La2ZnPdO6 (R-3)

La2ZnPdO6 was built from La2ZnPtO6 (R-3; itself a constructed crystal) by replacing Pt by Pd.

HSE06: hybrid DFT (our DFT code), gave the structure
G0W0@HSE06: many-body GW (VASP), at the HSE06 geometry
r2SCAN: meta-GGA DFT (our DFT code), relaxed for itself

Computing times, on virtual CPUs of a shared AMD EPYC server
Method | k-points | One run
HSE06 (our DFT code) | 6×6×6 | 50 s on 4 CPUs
HSE06 (VASP) | 3×3×3 | not given
r2SCAN (our DFT code) | 6×6×6 | 41 s on 1 CPU
r2SCAN+rVV10 (our DFT code) | 6×6×6 | 26 s on 1 CPU
DD-r2SCANH (our DFT code) | 3×3×3 | 46 s on 1 CPU
G0W0@HSE06 (VASP) | 2×2×2 | not given
evGW@r2SCAN (VASP) | 2×2×2 | not given
G0W0+BSE (VASP) | 5×5×5 | not given
PBEsol+DMFT (w2dynamics) | 8×8×8 | not given
One run is the wall time to compute the 10-atom cell from scratch, at fixed geometry with those k-points, plus any analysis of its bands, orbitals and charges, which differs between methods. One run of DD-r2SCANH (our DFT code) leaves out the run for its permittivity. Semilocal runs correct the energies, forces and stresses of HSE06 (VASP) for a coarse k-mesh, and a single run's time leaves them out. The time of a method with +BSE in its name includes its semilocal bands and screening, but not the run whose gap it borrows. DMFT's k-points and times are for primitive cells, which can have fewer atoms, and one run covers its bands and all the iterations of its loop.

The G0W0@HSE06 gap is rough, as its basis and k-mesh aren't fully converged.

The crystal is trigonal (R-3). Its primitive cell in extended XYZ format, in Å:
10
Lattice="2.8304 1.6341 4.4327 -2.8304 1.6341 4.4327 0 -3.2682 4.4327" pbc="T T T"
O -1.144 -1.183 7.755
O 1.144 1.183 5.543
O 1.596 -0.399 7.755
O -1.596 0.399 5.543
O -0.453 1.582 7.755
O 0.453 -1.582 5.543
Zn 0 0 0
La 0 0 3.347
La 0 0 9.951
Pd 0 0 6.649

Zn has 6 O at 2.07 Å; Pd has 6 O at 1.98 Å.

Property | HSE06 | G0W0@HSE06 | r2SCAN
Band gap (eV) | 3.17 | 3.65 | 1.80
Formation energy (eV/atom) | −2.233 | n/a | −2.416
Volume per atom (Å³) | 12.30 | n/a | 12.36
Harmonic-mean electron mass (m_e) | n/a | n/a | 1.425
Harmonic-mean hole mass (m_e) | n/a | n/a | 2.38

In HSE06 the gap is direct. evGW@r2SCAN tends to overestimate gaps. The self-consistent evGW@r2SCAN in the program VASP gives a band gap of 3.59 eV. PBEsol in our DFT code disagrees on the harmonic-mean electron mass, giving 1.810 m_e. Dynamical mean-field theory (PBEsol+DMFT in w2dynamics; U = 5.2 eV and J = 0.7 eV on Pd d; a static U of 8 eV on O p; no 4f states) describes the paramagnet at 600 K. Such results depend on U and J, and a gap is typically 0.6 eV off. The paramagnet is an insulator, whose states are 30% Pd d just below the gap and 50% just above. It has a gap of about 2.4 eV and no large unscreened d moment.

At 0 K, PBEsol in our DFT code finds no imaginary vibration at the zone centre.